Relaxed crystal structures

CuMg2AlSe4 (I-42m), relaxed in r2SCANh:
{"group": "I-42m", "cell": {"a": 5.765, "c": 11.481}, "sites": [["Cu", "2a", 0, 0, 0], ["Mg", "4d", 0, 0.5, 0.25], ["Al", "2b", 0, 0, 0.5], ["Se", "8i", 0.2446, 0.2446, 0.3841]]}

TlCu4Mg8Al3Se16 (P-4m2), relaxed in r2SCANh:
{"group": "P-4m2", "cell": {"a": 8.216, "c": 11.542}, "sites": [["Tl", "1a", 0, 0, 0], ["Al", "1b", 0.5, 0.5, 0], ["Al", "2g", 0, 0.5, 0.5013], ["Cu", "1d", 0, 0, 0.5], ["Cu", "1c", 0.5, 0.5, 0.5], ["Cu", "2g", 0, 0.5, -0.0008], ["Mg", "8l", 0.2537, 0.2528, 0.2537], ["Se", "4j", 0.2668, 0, 0.8723], ["Se", "4k", 0.744, 0.5, 0.8836], ["Se", "4j", 0.7445, 0, 0.384], ["Se", "4k", 0.2454, 0.5, 0.388]]}

Cu4Mg8Al3GeSe16 (P-42m), relaxed in r2SCANh:
{"group": "P-42m", "cell": {"a": 11.58, "c": 11.523}, "sites": [["Ge", "1a", 0, 0, 0], ["Ge", "1d", 0.5, 0.5, 0], ["Al", "2e", 0.5, 0, 0], ["Al", "4n", 0.2504, 0.2504, 0.4978], ["Cu", "1c", 0, 0, 0.5], ["Cu", "1b", 0.5, 0.5, 0.5], ["Cu", "2f", 0.5, 0, 0.5], ["Cu", "4n", 0.2523, 0.2523, 0.003], ["Mg", "8o", -0.0035, 0.2518, 0.2529], ["Mg", "8o", 0.4991, 0.2477, 0.2512], ["Se", "4n", 0.1375, 0.1375, 0.874], ["Se", "4n", 0.3777, 0.3777, 0.8864], ["Se", "8o", 0.6219, 0.1213, 0.8828], ["Se", "4n", 0.3734, 0.3734, 0.3825], ["Se", "4n", 0.1278, 0.1278, 0.3832], ["Se", "8o", 0.3742, 0.1294, 0.6124]]}

Cu4Mg8Al3SiSe16 (P-42m), relaxed in r2SCANh:
{"group": "P-42m", "cell": {"a": 11.564, "c": 11.491}, "sites": [["Si", "1a", 0, 0, 0], ["Si", "1d", 0.5, 0.5, 0], ["Al", "2e", 0.5, 0, 0], ["Al", "4n", 0.2503, 0.2503, 0.498], ["Cu", "1c", 0, 0, 0.5], ["Cu", "1b", 0.5, 0.5, 0.5], ["Cu", "2f", 0.5, 0, 0.5], ["Cu", "4n", 0.2531, 0.2531, 0.0042], ["Mg", "8o", -0.0037, 0.2511, 0.2519], ["Mg", "8o", 0.4988, 0.2487, 0.2503], ["Se", "4n", 0.1366, 0.1366, 0.8767], ["Se", "4n", 0.3826, 0.3826, 0.8902], ["Se", "8o", 0.6217, 0.1216, 0.8828], ["Se", "4n", 0.3734, 0.3734, 0.3827], ["Se", "4n", 0.1278, 0.1278, 0.383], ["Se", "8o", 0.3742, 0.1296, 0.6133]]}

Cu4Mg8Al3GeSe16 (Cm), relaxed in r2SCANh:
{"group": "Cm", "cell": {"a": 16.424, "b": 16.412, "c": 11.507, "beta": 90.06}, "sites": [["Ge", "2a", 0.002, 0, -0.0017], ["Al", "2a", 0.5007, 0, 0.0004], ["Al", "4b", 0.2496, 0.25, -0.0004], ["Ge", "2a", 0.251, 0, 0.4981], ["Al", "2a", 0.7496, 0, 0.4992], ["Al", "4b", 0, 0.2505, 0.5015], ["Cu", "2a", -0.0022, 0, 0.5027], ["Cu", "2a", 0.502, 0, 0.502], ["Cu", "4b", 0.2503, 0.2522, 0.4977], ["Cu", "2a", 0.254, 0, 0.0005], ["Cu", "2a", 0.7471, 0, 0.0005], ["Cu", "4b", -0.0004, 0.2529, 1.0007], ["Mg", "4b", 0.1249, 0.1303, 0.2503], ["Mg", "4b", 0.8749, 0.1271, 0.2518], ["Mg", "4b", 0.1259, 0.1246, 0.7482], ["Mg", "4b", 0.8727, 0.1242, 0.749], ["Mg", "4b", 0.3749, 0.1283, 0.2472], ["Mg", "4b", 0.6251, 0.1253, 0.2494], ["Mg", "4b", 0.1258, 0.3755, 0.7513], ["Mg", "4b", 0.8772, 0.3758, 0.7525], ["Se", "2a", 0.1393, 0, 0.8699], ["Se", "2a", 0.8652, 0, 0.8755], ["Se", "4b", -0.0004, 0.1349, 0.1269], ["Se", "2a", 0.3799, 0, 0.8845], ["Se", "2a", 0.6209, 0, 0.8843], ["Se", "4b", 0, 0.3796, 0.117], ["Se", "4b", 0.371, 0.2497, 0.8827], ["Se", "4b", 0.6282, 0.2503, 0.8827], ["Se", "4b", 0.2498, 0.3712, 0.1167], ["Se", "4b", 0.7497, 0.3719, 0.1165], ["Se", "2a", 0.3726, 0, 0.3835], ["Se", "2a", 0.6275, 0, 0.383], ["Se", "4b", 0.0004, 0.3724, 0.6171], ["Se", "2a", 0.1287, 0, 0.3852], ["Se", "2a", 0.8716, 0, 0.3836], ["Se", "4b", -0.0002, 0.1285, 0.6165], ["Se", "4b", 0.2525, 0.1226, 0.61], ["Se", "4b", 0.7486, 0.1224, 0.6138], ["Se", "4b", 0.1222, 0.252, 0.3877], ["Se", "4b", 0.8779, 0.2514, 0.3872]]}

Cu4Mg7GaAl4Se16 (P-4), relaxed in r2SCAN:
{"group": "P-4", "cell": {"a": 11.543, "c": 11.547}, "sites": [["Ga", "1a", 0, 0, 0], ["Ga", "1c", 0.5, 0.5, 0], ["Mg", "2g", 0, 0.5, -0.0005], ["Mg", "4h", 0.2487, 0.2489, 0.0029], ["Mg", "1b", 0, 0, 0.5], ["Mg", "1d", 0.5, 0.5, 0.5], ["Mg", "2g", 0, 0.5, 0.506], ["Mg", "4h", 0.2506, 0.2504, 0.4995], ["Cu", "4h", 0.2495, 0.0013, 0.2549], ["Cu", "4h", 0.2492, 0.4993, 0.2476], ["Al", "4h", -0.0056, 0.254, 0.2536], ["Al", "4h", 0.4968, 0.2517, 0.249], ["Se", "4h", 0.1355, 0.8615, 0.1469], ["Se", "4h", 0.6193, 0.3787, 0.1277], ["Se", "4h", 0.6234, 0.8734, 0.1356], ["Se", "4h", 0.1205, 0.3726, 0.1348], ["Se", "4h", 0.379, 0.1251, 0.6296], ["Se", "4h", 0.8685, 0.6212, 0.636], ["Se", "4h", 0.8699, 0.1208, 0.6336], ["Se", "4h", 0.3751, 0.6233, 0.6356]]}

Cu4Mg7InAl4Se16 (P-4), relaxed in r2SCAN:
{"group": "P-4", "cell": {"a": 11.581, "c": 11.617}, "sites": [["In", "1a", 0, 0, 0], ["In", "1c", 0.5, 0.5, 0], ["Mg", "2g", 0, 0.5, -0.0001], ["Mg", "4h", 0.2472, 0.2475, 0.003], ["Mg", "1b", 0, 0, 0.5], ["Mg", "1d", 0.5, 0.5, 0.5], ["Mg", "2g", 0, 0.5, 0.5052], ["Mg", "4h", 0.2507, 0.2505, 0.4991], ["Cu", "4h", 0.2514, 0.0033, 0.2565], ["Cu", "4h", 0.2469, 0.4978, 0.251], ["Al", "4h", 0.9945, 0.2551, 0.2556], ["Al", "4h", 0.4983, 0.2492, 0.2515], ["Se", "4h", 0.1397, 0.8582, 0.1535], ["Se", "4h", 0.6268, 0.3716, 0.1362], ["Se", "4h", 0.6226, 0.873, 0.1356], ["Se", "4h", 0.1201, 0.3721, 0.1353], ["Se", "4h", 0.3791, 0.1244, 0.6277], ["Se", "4h", 0.8704, 0.6212, 0.6334], ["Se", "4h", 0.8696, 0.1206, 0.6333], ["Se", "4h", 0.3741, 0.6224, 0.6355]]}

Cu4Mg7PtAl4Se16 (P-4), relaxed in r2SCAN:
{"group": "P-4", "cell": {"a": 8.074, "c": 11.644}, "sites": [["Pt", "1a", 0, 0, 0], ["Mg", "1c", 0.5, 0.5, 0], ["Mg", "2g", 0, 0.5, 1.0024], ["Mg", "1b", 0, 0, 0.5], ["Mg", "1d", 0.5, 0.5, 0.5], ["Mg", "2g", 0, 0.5, 0.4977], ["Cu", "4h", 0.2501, 0.7475, 0.2505], ["Al", "4h", 0.2484, 0.2449, 0.2494], ["Se", "4h", 1.0009, 0.7576, 0.1362], ["Se", "4h", 0.4947, 0.2488, 0.1335], ["Se", "4h", 0.4932, 0.7492, 0.6356], ["Se", "4h", 0.9987, 0.2514, 0.6328]]}

TlCu4Mg7Al4Se16 (P2), relaxed in r2SCAN:
{"group": "P2", "cell": {"a": 11.582, "b": 11.641, "c": 11.593, "beta": 90.08}, "sites": [["Tl", "1a", 0, 0, 0], ["Tl", "1d", 0.5, 0.0042, 0.5], ["Cu", "2e", 0.0009, 0.7444, 0.747], ["Cu", "2e", 0.2475, 0.2538, 0.4968], ["Cu", "2e", 0.2534, 0.2502, 0.0012], ["Cu", "2e", 0.497, 0.741, 0.7514], ["Mg", "1a", 0, 0.497, 0], ["Mg", "1b", 0, 0.4954, 0.5], ["Mg", "1b", 0, 0.9971, 0.5], ["Mg", "1c", 0.5, 0.5026, 0], ["Mg", "1c", 0.5, 0.9971, 0], ["Mg", "1d", 0.5, 0.4968, 0.5], ["Mg", "2e", 0.2499, 0.4952, 0.2498], ["Mg", "2e", 0.2495, 0.4986, 0.7504], ["Mg", "2e", 0.2514, 0.9922, 0.7483], ["Mg", "2e", 0.2525, 0.9997, 0.252], ["Al", "2e", 0.0002, 0.2501, 0.2522], ["Al", "2e", 0.2465, 0.7425, 0.4953], ["Al", "2e", 0.2512, 0.7445, 1], ["Al", "2e", 0.4948, 0.2524, 0.7554], ["Se", "2e", 0.1211, 0.3663, 0.6277], ["Se", "2e", 0.122, 0.1325, 0.3726], ["Se", "2e", 0.122, 0.3617, 0.1267], ["Se", "2e", 0.1233, 0.6254, 0.3761], ["Se", "2e", 0.1265, 0.6321, 0.878], ["Se", "2e", 0.1274, 0.8608, 0.6202], ["Se", "2e", 0.1316, 0.8557, 0.1311], ["Se", "2e", 0.1327, 0.1395, 0.8667], ["Se", "2e", 0.3563, 0.1518, 0.6448], ["Se", "2e", 0.3604, 0.8454, 0.3618], ["Se", "2e", 0.3704, 0.6304, 0.6208], ["Se", "2e", 0.3715, 0.6293, 0.1224], ["Se", "2e", 0.3728, 0.8608, 0.8784], ["Se", "2e", 0.3767, 0.3704, 0.8784], ["Se", "2e", 0.3795, 0.1326, 0.1276], ["Se", "2e", 0.3797, 0.3625, 0.3702]]}

Tl2Cu7Mg16Al7Se32 (P-42m), relaxed in r2SCANh:
{"group": "P-42m", "cell": {"a": 11.719, "c": 11.482}, "sites": [["Tl", "1a", 0, 0, 0], ["Tl", "1b", 0.5, 0.5, 0.5], ["Cu", "1c", 0, 0, 0.5], ["Cu", "2f", 0.5, 0, 0.5], ["Cu", "4n", 0.2543, 0.2543, 0.0009], ["Mg", "8o", 0.0002, 0.253, 0.2525], ["Mg", "8o", 0.2431, 0.4978, 0.2452], ["Al", "1d", 0.5, 0.5, 0], ["Al", "2e", 0.5, 0, 0], ["Al", "4n", 0.2414, 0.2414, 0.5037], ["Se", "4n", 0.1211, 0.1211, 0.6183], ["Se", "4n", 0.1354, 0.1354, 0.1257], ["Se", "4n", 0.3468, 0.3468, 0.6426], ["Se", "4n", 0.3797, 0.3797, 0.1173], ["Se", "8o", 0.12, 0.3776, 0.8862], ["Se", "8o", 0.1288, 0.3718, 0.3878]]}

Tl3Cu6Mg16Al7Se32 (P-42m), relaxed in r2SCAN:
{"group": "P-42m", "cell": {"a": 11.894, "c": 11.461}, "sites": [["Tl", "1a", 0, 0, 0], ["Tl", "2f", 0.5, 0, 0.5], ["Al", "1d", 0.5, 0.5, 0], ["Al", "2e", 0.5, 0, 0], ["Al", "4n", 0.2511, 0.2511, 0.5072], ["Cu", "1c", 0, 0, 0.5], ["Cu", "1b", 0.5, 0.5, 0.5], ["Cu", "4n", 0.2537, 0.2537, -0.002], ["Mg", "8o", 0.0034, 0.2473, 0.2472], ["Mg", "8o", 0.4957, 0.2565, 0.2432], ["Se", "4n", 0.1334, 0.1334, 0.8769], ["Se", "4n", 0.3808, 0.3808, 0.8873], ["Se", "8o", 0.6225, 0.1226, 0.8861], ["Se", "4n", 0.371, 0.371, 0.3872], ["Se", "4n", 0.1301, 0.1301, 0.3883], ["Se", "8o", 0.3579, 0.1462, 0.6433]]}

Tl2Cu7Mg16Al7Se32 (Amm2), relaxed in r2SCANh:
{"group": "Amm2", "cell": {"a": 8.221, "b": 16.694, "c": 22.932}, "sites": [["Tl", "2a", 0, 0, -0.0005], ["Tl", "2b", 0.5, 0, 0.5263], ["Al", "2a", 0, 0, 0.4983], ["Al", "4e", 0.5, 0.2335, 0], ["Al", "2b", 0.5, 0, 0.2518], ["Al", "2b", 0.5, 0, 0.7463], ["Al", "4d", 0, 0.247, 0.2522], ["Cu", "2b", 0.5, 0, -0.0081], ["Cu", "4d", 0, 0.2508, -0.0002], ["Cu", "2a", 0, 0, 0.2526], ["Cu", "2a", 0, 0, 0.7449], ["Cu", "4e", 0.5, 0.2475, 0.2502], ["Mg", "8f", 0.255, 0.1243, 0.1271], ["Mg", "8f", 0.2507, 0.1282, 0.3759], ["Mg", "8f", 0.2413, 0.1314, 0.6274], ["Mg", "8f", 0.2516, 0.1263, 0.87], ["Se", "4c", 0.262, 0, 0.9318], ["Se", "4d", 0, 0.1335, 0.0636], ["Se", "4c", 0.2332, 0, 0.4369], ["Se", "4d", 0, 0.1212, 0.5559], ["Se", "8f", 0.257, 0.2459, 0.9413], ["Se", "4e", 0.5, 0.1142, 0.0571], ["Se", "4e", 0.5, 0.3315, 0.0732], ["Se", "4c", 0.2549, 0, 0.1942], ["Se", "4e", 0.5, 0.1217, 0.3089], ["Se", "4c", 0.2571, 0, 0.6869], ["Se", "4e", 0.5, 0.122, 0.8026], ["Se", "8f", 0.2421, 0.2469, 0.1948], ["Se", "4d", 0, 0.1279, 0.3102], ["Se", "4d", 0, 0.3725, 0.3043]]}

Tl3Cu7Mg16Al6Se32 (P-42m), relaxed in r2SCANh:
{"group": "P-42m", "cell": {"a": 11.766, "c": 11.523}, "sites": [["Tl", "1c", 0, 0, 0.5], ["Tl", "2e", 0.5, 0, 0], ["Al", "1a", 0, 0, 0], ["Al", "1d", 0.5, 0.5, 0], ["Al", "4n", 0.2593, 0.2593, 0.4994], ["Cu", "1b", 0.5, 0.5, 0.5], ["Cu", "2f", 0.5, 0, 0.5], ["Cu", "4n", 0.2498, 0.2498, -0.0006], ["Mg", "8o", -0.0022, 0.2536, 0.2494], ["Mg", "8o", 0.5001, 0.2537, 0.252], ["Se", "4n", 0.1213, 0.1213, 0.8826], ["Se", "4n", 0.3782, 0.3782, 0.8845], ["Se", "8o", 0.6313, 0.1336, 0.8751], ["Se", "4n", 0.379, 0.379, 0.3853], ["Se", "4n", 0.1526, 0.1526, 0.3642], ["Se", "8o", 0.3729, 0.1302, 0.615]]}

Cu4Mg8Al3SiSe16 (Cmm2), relaxed in r2SCANh:
{"group": "Cmm2", "cell": {"a": 16.254, "b": 16.539, "c": 11.39}, "sites": [["Cu", "2a", 0, 0, 0], ["Cu", "2b", 0, 0.5, 0.0021], ["Cu", "4c", 0.25, 0.25, 0.0123], ["Cu", "4d", 0.2456, 0, 0.5065], ["Cu", "4e", 0, 0.2641, 0.4933], ["Mg", "8f", 0.1216, 0.1303, 0.754], ["Mg", "8f", 0.123, 0.1225, 0.258], ["Mg", "8f", 0.1255, 0.3751, 0.2524], ["Mg", "8f", 0.1274, 0.3747, 0.7554], ["Al", "4c", 0.25, 0.25, 0.5033], ["Al", "4d", 0.2473, 0, 0.0016], ["Al", "4e", 0, 0.2508, 0.0066], ["Si", "2a", 0, 0, 0.5372], ["Si", "2b", 0, 0.5, 0.5045], ["Se", "4d", 0.119, 0, 0.3928], ["Se", "4d", 0.1265, 0, 0.8803], ["Se", "4d", 0.3717, 0, 0.8865], ["Se", "4d", 0.381, 0, 0.3939], ["Se", "4e", 0, 0.1275, 0.1182], ["Se", "4e", 0, 0.1519, 0.6229], ["Se", "4e", 0, 0.374, 0.1197], ["Se", "4e", 0, 0.385, 0.6148], ["Se", "8f", 0.124, 0.2527, 0.893], ["Se", "8f", 0.1288, 0.2515, 0.3832], ["Se", "8f", 0.2481, 0.1198, 0.1209], ["Se", "8f", 0.2491, 0.1286, 0.6191]]}

Cu4Mg8Al3SiSe16 (P1), relaxed in r2SCANh:
{"group": "P1", "cell": {"a": 11.534, "b": 11.542, "c": 11.527, "alpha": 90.89, "beta": 90.62, "gamma": 90.15}, "sites": [["Si", "1a", 0.0246, 0.2671, 0.2651], ["Si", "1a", 0.5027, 0.5029, -0.0009], ["Mg", "1a", 0.5033, 0.0023, 0.0033], ["Al", "1a", 0.0063, 0.006, 0.0049], ["Al", "1a", 0.0038, 0.5067, -0.0112], ["Al", "1a", 0.2477, 0.2469, 0.5024], ["Al", "1a", 0.7483, 0.748, 0.5006], ["Al", "1a", 0.2494, 0.746, 0.4969], ["Al", "1a", 0.7433, 0.2469, 0.5031], ["Cu", "1a", -0.0065, -0.0085, 0.5083], ["Cu", "1a", 0.4966, 0.4973, 0.4955], ["Cu", "1a", 0.4985, -0.003, 0.501], ["Cu", "1a", -0.0033, 0.4966, 0.4973], ["Cu", "1a", 0.2572, 0.2483, -0.0069], ["Cu", "1a", 0.7565, 0.7532, 0.0084], ["Cu", "1a", 0.2506, 0.7526, -0.0058], ["Cu", "1a", 0.7645, 0.2515, 0.0028], ["Mg", "1a", 0.0015, 0.7513, 0.2495], ["Mg", "1a", 0.4945, 0.252, 0.2513], ["Mg", "1a", 0.5109, 0.7536, 0.2506], ["Mg", "1a", 0.2515, 0.0032, 0.2528], ["Mg", "1a", 0.7581, 0.0051, 0.2546], ["Mg", "1a", 0.2474, 0.496, 0.2416], ["Mg", "1a", 0.7544, 0.5025, 0.2482], ["Mg", "1a", 0, 0.2498, 0.7497], ["Mg", "1a", -0.0035, 0.7587, 0.7484], ["Mg", "1a", 0.5097, 0.2482, 0.7517], ["Mg", "1a", 0.4959, 0.7506, 0.7487], ["Mg", "1a", 0.2526, -0.0039, 0.7488], ["Mg", "1a", 0.7498, 0.0043, 0.7536], ["Mg", "1a", 0.2493, 0.5059, 0.7484], ["Mg", "1a", 0.749, 0.4994, 0.7481], ["Se", "1a", 0.1238, 0.1216, 0.8805], ["Se", "1a", 0.8776, 0.8836, 0.8899], ["Se", "1a", 0.1247, 0.8776, 0.1173], ["Se", "1a", 0.8954, 0.1379, 0.1325], ["Se", "1a", 0.6204, 0.621, 0.8906], ["Se", "1a", 0.3869, 0.3855, 0.8834], ["Se", "1a", 0.6177, 0.3833, 0.1108], ["Se", "1a", 0.3852, 0.6208, 0.1101], ["Se", "1a", 0.6341, 0.1324, 0.8857], ["Se", "1a", 0.3743, 0.8725, 0.8786], ["Se", "1a", 0.6352, 0.8766, 0.1254], ["Se", "1a", 0.3689, 0.1294, 0.1224], ["Se", "1a", 0.1206, 0.6315, 0.8756], ["Se", "1a", 0.8775, 0.3806, 0.88], ["Se", "1a", 0.1335, 0.388, 0.0865], ["Se", "1a", 0.8819, 0.6201, 0.1141], ["Se", "1a", 0.364, 0.3711, 0.3834], ["Se", "1a", 0.1208, 0.115, 0.3957], ["Se", "1a", 0.3733, 0.1286, 0.6183], ["Se", "1a", 0.1267, 0.3722, 0.6169], ["Se", "1a", 0.8713, 0.8678, 0.3861], ["Se", "1a", 0.6271, 0.6222, 0.3842], ["Se", "1a", 0.8712, 0.6271, 0.6165], ["Se", "1a", 0.628, 0.8707, 0.6183], ["Se", "1a", 0.3716, 0.8676, 0.3822], ["Se", "1a", 0.1259, 0.6222, 0.3798], ["Se", "1a", 0.3727, 0.6248, 0.6118], ["Se", "1a", 0.1287, 0.8687, 0.6137], ["Se", "1a", 0.8643, 0.3657, 0.3856], ["Se", "1a", 0.6226, 0.1262, 0.3829], ["Se", "1a", 0.8696, 0.1272, 0.616], ["Se", "1a", 0.6231, 0.3744, 0.6142]]}
